Relaxed surfaces of InGaN2 (Pna21)

Miller indices refer to the conventional cell with roughly a = 5.8 Å, b = 6.7 Å, c = 5.4 Å. A slab's termination, or an adsorbate's site, needn't be the most stable one. Unless it was free, the lattice is the bulk crystal's, which may come from another functional.

A (100) slab with H added as an adsorbate (8 Ga, 1 H, 8 In and 16 N atoms, net moment 1 μB), relaxed in r2SCAN+rVV10 with the first 20 atoms held:
33
Lattice="5.4326 0 0 0 6.7248 0 0 0 24.172" pbc="T T F"
N 4.879 5.787 5.93
In 2.839 5.851 6.125
N 4.629 2.629 6.153
Ga 2.842 2.538 6.414
In 5.397 0.842 6.912
N 1.899 4.106 6.872
Ga 5.382 4.208 6.86
N 2.112 0.915 7.062
N 4.854 4.319 8.817
In 2.697 4.219 8.938
N 4.646 0.728 9
Ga 2.715 0.83 8.985
Ga 5.404 5.884 9.82
N 1.918 6.002 9.789
In 5.395 2.528 9.861
N 2.129 2.413 9.954
N 4.846 5.775 11.718
In 2.679 5.89 11.811
Ga 2.688 2.522 11.852
N 4.635 2.639 11.883
N 1.923 4.084 12.678
Ga 5.416 4.185 12.708
In 5.397 0.872 12.771
N 2.128 0.96 12.86
N 4.831 4.248 14.608
In 2.68 4.215 14.718
Ga 2.674 0.776 14.751
N 4.616 0.751 14.815
Ga 0.099 5.887 15.253
N 1.897 5.971 15.532
N 2.076 2.387 15.662
In 5.341 2.511 15.906
H 2.451 2.36 16.611

A (100) slab (8 Ga, 8 In and 16 N atoms), relaxed in r2SCAN+rVV10 with the first 20 atoms held:
32
Lattice="5.4326 0 0 0 6.7248 0 0 0 24.172" pbc="T T F"
N 4.879 5.787 5.93
In 2.839 5.851 6.125
N 4.629 2.629 6.153
Ga 2.842 2.538 6.414
In 5.397 0.842 6.912
N 1.899 4.106 6.872
Ga 5.382 4.208 6.86
N 2.112 0.915 7.062
N 4.854 4.319 8.817
In 2.697 4.219 8.938
N 4.646 0.728 9
Ga 2.715 0.83 8.985
Ga 5.404 5.884 9.82
N 1.918 6.002 9.789
In 5.395 2.528 9.861
N 2.129 2.413 9.954
N 4.846 5.775 11.718
In 2.679 5.89 11.811
Ga 2.688 2.522 11.852
N 4.635 2.639 11.883
In 5.414 0.857 12.732
N 1.931 4.091 12.672
Ga 0 4.193 12.686
N 2.138 0.957 12.855
N 4.83 4.279 14.609
N 4.617 0.745 14.798
Ga 2.668 0.846 14.811
In 2.683 4.206 14.76
Ga 0.128 5.904 15.257
In 0.126 2.49 15.544
N 1.915 5.993 15.521
N 2.167 2.426 15.744
